Relaxed point defects in Y3RuSi3 (C2/m)

Each is one defect in a periodic cell, named by the atoms that it adds and removes. Nearby atoms may have rearranged, and its site needn't be the most stable one. Unless it was free, the lattice is the bulk crystal's, which may come from another functional.

One Y vacancy (Ru10Si30Y29, net moment 4.1 μB), relaxed in r2SCAN:
69
Lattice="-10.62 0 0.1378 5.31 10.5607 -0.0689 4.703 0 -12.7446" pbc="T T T"
Y 3.298 0 -11.754
Si 5.506 6.348 -11.808
Si 0.239 0 -11.728
Si -5.133 2.105 -11.676
Y -2.078 2.089 -11.665
Si 0.196 4.213 -11.739
Y 3.232 4.227 -11.73
Y -2.078 6.334 -11.661
Si 0.177 8.455 -11.745
Y 3.232 8.472 -11.734
Y 6.242 8.442 -9.872
Y 0.932 2.118 -9.803
Y -4.388 4.23 -9.751
Y 0.922 6.331 -9.82
Y -4.407 0 -9.7
Si -1.168 0 -9.656
Si 4.133 2.121 -9.717
Si 4.13 6.345 -9.717
Si -1.18 4.216 -9.648
Si -1.177 8.439 -9.648
Y 3.156 8.445 -7.956
Y -2.154 2.115 -7.887
Y 3.156 4.229 -7.949
Y -2.154 6.331 -7.88
Y -7.465 0 -7.806
Ru 5.376 6.334 -7.499
Ru 0.059 0 -7.437
Ru -5.245 2.104 -7.36
Ru 0.066 4.226 -7.43
Ru 0.065 8.457 -7.429
Si 6.37 8.447 -6.97
Si 1.06 2.113 -6.901
Si 1.055 6.338 -6.91
Si -4.24 0 -6.808
Si -4.255 4.222 -6.841
Si -1.694 0 -5.776
Si -1.678 4.227 -5.773
Si 3.632 6.334 -5.842
Si -1.68 8.448 -5.757
Si -6.99 2.112 -5.688
Ru -0.692 2.111 -5.253
Ru 4.618 8.449 -5.322
Ru -5.991 4.222 -5.178
Ru -0.681 6.339 -5.247
Ru -6.004 0 -5.146
Y 1.532 0 -4.812
Y 1.541 4.232 -4.786
Y 1.542 8.444 -4.792
Y -3.768 2.117 -4.723
Y -3.769 6.329 -4.717
Si 0.57 2.153 -3.053
Si -4.719 0 -2.959
Si -4.765 4.204 -2.967
Si 0.545 6.357 -3.036
Si -4.74 8.407 -2.984
Y -1.422 0 -2.861
Y -1.528 4.233 -2.865
Y 3.782 6.327 -2.934
Y -6.874 2.074 -2.77
Y -1.564 8.486 -2.839
Y -3.806 2.117 -0.957
Si -0.756 2.128 -0.95
Y 1.454 4.269 -1.021
Y -3.856 6.292 -0.952
Y 1.504 8.444 -1.026
Si 4.554 8.433 -1.019
Si -5.979 0 -0.859
Si -6.154 4.193 -0.871
Si -0.844 6.368 -0.94

One Ru vacancy (Ru9Si30Y30, net moment 0.8 μB), relaxed in r2SCAN:
69
Lattice="-10.62 0 0.1378 5.31 10.5607 -0.0689 4.703 0 -12.7446" pbc="T T T"
Si 5.529 6.334 -11.802
Si 0.201 0 -11.704
Y 3.244 0 -11.712
Si -5.094 2.111 -11.673
Y -2.07 2.114 -11.657
Si 0.219 4.226 -11.733
Y 3.246 4.221 -11.721
Y -2.064 6.34 -11.652
Si 0.216 8.45 -11.742
Y 3.24 8.447 -11.726
Y 6.241 8.455 -9.869
Y 0.931 2.106 -9.8
Y 0.93 6.333 -9.814
Y -4.376 0 -9.75
Si 4.14 2.115 -9.718
Y -4.38 4.227 -9.745
Si 4.146 6.339 -9.713
Si -1.164 0 -9.642
Si -1.164 4.222 -9.644
Si -1.17 8.445 -9.649
Y 3.162 4.235 -7.961
Y -2.14 2.12 -7.88
Y -2.148 6.326 -7.892
Y 3.17 8.441 -7.949
Y -7.407 0 -7.741
Ru 5.362 6.333 -7.495
Ru 0.075 8.433 -7.456
Ru 0.029 0 -7.413
Ru -5.235 2.128 -7.387
Ru 0.052 4.228 -7.426
Si 6.377 8.452 -6.974
Si -4.368 0 -6.876
Si 1.067 2.109 -6.905
Si 1.086 6.323 -6.907
Si -4.224 4.238 -6.838
Si -1.671 4.233 -5.757
Si 3.639 6.327 -5.826
Si -1.728 8.431 -5.815
Si -1.681 0 -5.725
Si -7.038 2.13 -5.746
Ru -0.663 6.374 -5.254
Ru 4.631 8.446 -5.31
Ru -0.679 2.115 -5.241
Ru -5.973 4.187 -5.185
Y 1.545 0 -4.779
Y 1.541 4.225 -4.795
Y 1.505 8.5 -4.803
Y -3.805 2.06 -4.734
Y -3.769 6.336 -4.727
Si 0.564 2.108 -3.036
Si -4.726 4.225 -2.971
Si 0.584 6.336 -3.04
Si -4.746 8.452 -2.967
Y -1.546 0 -2.854
Y -1.529 4.225 -2.871
Y 3.781 6.335 -2.94
Y -1.526 8.422 -2.862
Si -4.642 0 -2.808
Y -6.836 2.138 -2.793
Y 1.467 4.227 -1.024
Y -3.843 6.334 -0.955
Y 1.472 8.441 -1.001
Si 4.509 8.449 -1.007
Y -9.14 0 -0.917
Si -6.129 0 -0.86
Y -3.838 2.12 -0.932
Si -0.801 2.112 -0.939
Si -6.139 4.225 -0.867
Si -0.829 6.335 -0.935

One Si vacancy (Ru10Si29Y30, net moment 6 μB), relaxed in r2SCAN:
69
Lattice="-10.62 0 0.1378 5.31 10.5607 -0.0689 4.703 0 -12.7446" pbc="T T T"
Si 5.518 6.345 -11.814
Si 0.199 0 -11.669
Y 3.228 0 -11.717
Si -5.132 2.116 -11.666
Si 0.208 4.215 -11.745
Y 3.231 4.244 -11.732
Y -2.079 6.316 -11.663
Si 0.178 8.444 -11.735
Y 3.236 8.506 -11.705
Y -2.074 2.055 -11.636
Y 6.245 8.446 -9.868
Y -4.39 0 -9.751
Y 0.935 2.115 -9.799
Y -4.387 4.226 -9.752
Y 0.923 6.334 -9.821
Si 4.131 2.121 -9.711
Si 4.132 6.348 -9.718
Si -1.127 0 -9.59
Si -1.178 4.213 -9.649
Si -1.179 8.44 -9.642
Y 3.162 4.236 -7.95
Y -2.156 2.118 -7.878
Y -2.148 6.325 -7.881
Y 3.154 8.443 -7.947
Y -7.453 0 -7.806
Ru 5.383 6.343 -7.501
Ru 0.078 0 -7.398
Ru -5.241 2.118 -7.373
Ru 0.073 4.218 -7.432
Ru 0.069 8.442 -7.442
Si 6.389 8.448 -6.963
Si 1.079 2.113 -6.894
Si 1.058 6.333 -6.908
Si -4.252 0 -6.846
Si -4.252 4.228 -6.839
Si -1.676 0 -5.768
Si -1.661 4.229 -5.761
Si 3.649 6.332 -5.83
Si -1.686 8.447 -5.787
Si -6.996 2.114 -5.718
Ru 4.634 8.447 -5.314
Ru -6.014 0 -5.209
Ru -0.676 2.114 -5.245
Ru -5.992 4.211 -5.174
Ru -0.682 6.35 -5.243
Y 1.542 0 -4.783
Y 1.542 4.225 -4.783
Y 1.56 8.45 -4.805
Y -3.75 2.111 -4.736
Y -3.768 6.336 -4.714
Si -4.68 0 -2.999
Si 0.543 2.116 -3.036
Si -4.741 4.215 -2.96
Si 0.569 6.346 -3.029
Si -4.767 8.445 -2.967
Y -1.549 0 -2.877
Y -1.538 4.246 -2.857
Y 3.772 6.315 -2.926
Y -1.499 8.507 -2.901
Y -6.809 2.054 -2.832
Y 1.466 4.216 -1.023
Y -3.844 6.344 -0.954
Si 4.478 8.434 -1.01
Y 1.448 8.511 -1.013
Y -9.23 0 -0.883
Y -3.862 2.05 -0.944
Si -0.832 2.126 -0.941
Si -6.129 4.154 -0.87
Si -0.819 6.407 -0.939
